Relaxed point defects in Sc5Ni4Si6 (Immm)

Each is one defect in a periodic cell, named by the atoms that it adds and removes. Nearby atoms may have rearranged, and its site needn't be the most stable one. Unless it was free, the lattice is the bulk crystal's, which may come from another functional.

One interstitial Be atom (BeNi20Sc25Si30), relaxed in r2SCAN with the lattice free:
76
Lattice="0 -8.9856 0 -9.7981 -13.4784 -6.526 19.5961 26.9568 0.0001" pbc="T T T"
Si -5.884 -8.988 -5.352
Si -1.952 -8.988 -5.361
Si 1.953 -0.003 -5.361
Si 5.886 -0.003 -5.352
Si 9.799 8.983 -5.356
Si -3.946 -12.26 -4.497
Si -3.946 -5.717 -4.497
Si 0.001 -5.703 -4.514
Si 0.001 -3.288 -4.514
Si 3.948 -3.274 -4.497
Si 3.948 3.268 -4.497
Si 7.844 3.288 -4.522
Si 7.844 5.692 -4.522
Si 11.754 12.274 -4.522
Si 11.754 14.677 -4.522
Ni -5.891 -15.889 -4.295
Ni -5.891 -11.073 -4.295
Ni -1.962 -11.074 -4.288
Ni -1.962 -6.903 -4.288
Ni 1.963 -2.089 -4.288
Ni 1.963 2.083 -4.288
Ni 5.893 2.082 -4.295
Ni 5.893 6.898 -4.295
Ni 9.799 6.895 -4.299
Ni 9.799 11.07 -4.299
Sc -3.906 -8.988 -3.601
Sc 0.001 -0.003 -3.593
Sc 3.908 -0.003 -3.601
Sc 7.837 8.983 -3.581
Sc 11.761 8.983 -3.581
Sc -1.961 -4.496 -2.975
Sc 1.963 -4.496 -2.975
Sc 5.892 4.49 -2.955
Sc 9.799 13.475 -2.964
Sc 13.706 13.475 -2.955
Ni 0.001 -6.583 -2.257
Ni 0.001 -2.408 -2.257
Ni 3.907 -2.411 -2.261
Ni 3.907 2.405 -2.261
Ni 7.837 2.404 -2.269
Ni 7.837 6.576 -2.269
Ni 11.761 11.39 -2.269
Ni 11.761 15.561 -2.269
Ni 15.691 15.561 -2.261
Ni 15.691 20.376 -2.261
Si 5.852 1.219 -2.059
Si 5.852 7.761 -2.059
Si 13.746 10.204 -2.059
Si 13.746 16.747 -2.059
Si -1.954 -10.19 -2.034
Si -1.954 -7.787 -2.034
Si 1.956 -1.205 -2.034
Si 1.956 1.199 -2.034
Si 9.799 7.775 -2.043
Si 9.799 10.19 -2.043
Si 0.001 -4.496 -1.2
Si 3.914 4.49 -1.204
Si 7.846 4.49 -1.195
Si 11.751 13.475 -1.195
Si 15.684 13.475 -1.204
Sc 1.96 -6.052 -0.015
Sc 1.96 -2.94 -0.015
Sc 0.001 -0.003 -0.015
Sc 3.897 -0.003 -0.015
Sc 5.862 2.94 -0.015
Sc 5.862 6.04 -0.015
Sc 9.799 6.087 -0.015
Sc 7.382 8.983 -0.015
Be 9.799 8.983 -0.015
Sc 12.215 8.983 -0.015
Sc 9.799 11.879 -0.015
Sc 13.736 11.926 -0.015
Sc 13.736 15.025 -0.015
Sc 15.701 17.968 -0.015
Sc 17.638 20.905 -0.015
Sc 17.638 24.017 -0.015
